Computed properties of NaBe2Zn2P3 (R3m)

This crystal was derived from NaBe4As3 (R-3m; itself a constructed crystal) by replacing As by P, then replacing 50% of the Be by Zn in an ordered pattern, then rearranging the Be and Zn atoms into a pattern of space group R3m.

HSE06: hybrid DFT (VASP), gave the structure
r2SCAN: meta-GGA DFT (VASP), relaxed for itself

Computing times, on virtual CPUs of a shared Intel Xeon server
Method | k-points | One run
HSE06 (VASP) | 3×3×1 | not given
r2SCAN (VASP) | 8×8×1 | not given
TPSS (Quantum ESPRESSO) | 8×8×1 | 7.1 min on 16 CPUs
PBE0-1/3 (VASP) | 4×4×1 | not given
One run is the wall time to compute the 16-atom cell from scratch, at fixed geometry with those k-points, plus any analysis of its bands, orbitals and charges, which differs between methods. Semilocal runs correct the energies, forces and stresses of HSE06 (VASP) for a coarse k-mesh, and a single run's time leaves them out.

The formation energy's elemental references include orthorhombic P. Optical values are for the mean permittivity over polarisations, from direct transitions, broadened by 0.1 eV or more, and lack excitons, local fields and phonons. They have a k-mesh of their own (12×12×2), which can leave them a few per cent off. For HSE06 they come from its own bands, often on a coarser mesh. The onset of absorption is not the band gap. In tests on known crystals, it was typically 23% too low in PBEsol and 8% too low in r2SCAN, but 9% too high with the hybrid HSE06. The HSE06 k-mesh is coarse, which can put its gap about 0.1 eV off.

data_NaBe2Zn2P3
_symmetry_space_group_name_H-M 'R3m'
_symmetry_Int_Tables_number 160
_cell_length_a 3.836
_cell_length_b 3.836
_cell_length_c 63.13
_cell_angle_alpha 90
_cell_angle_beta 90
_cell_angle_gamma 120
loop_
_atom_site_label
_atom_site_fract_x
_atom_site_fract_y
_atom_site_fract_z
Be1 0 0 0.6008
Be2 0 0 0.1014
Zn1 0 0 0.9036
Zn2 0 0 0.4019
Be3 0 0 0.2015
Zn3 0 0 0.7024
Be4 0 0 0.2923
Zn4 0 0 0.7931
Na1 0 0 0.9966
Na2 0 0 0.4988
P1 0 0 0.255
P2 0 0 0.7534
P3 0 0 0.6337
P4 0 0 0.1357
P5 0 0 0.8662
P6 0 0 0.3641

At 0 K, PBEsol in the program VASP finds no imaginary vibration at the zone centre.

Property | HSE06 | r2SCAN
Band gap (eV) | 1.07 | 0.63
Formation energy (eV/atom) | −0.331 | −0.365
Volume per atom (Å³) | 16.76 | 16.57
Onset of strong absorption (10 per μm), in eV | 2.77 | 2.29

In HSE06 the gap is indirect; the valence edge is mainly P p. PBE0-1/3 typically makes a semiconductor's gap 1.1 eV too wide. The hybrid PBE0-1/3 in the program VASP disagrees on the band gap, giving 2.25 eV. PBEsol in the program VASP disagrees on the band gap, giving 0.24 eV. mBJ in the program VASP has no result, as it failed a test of convergence.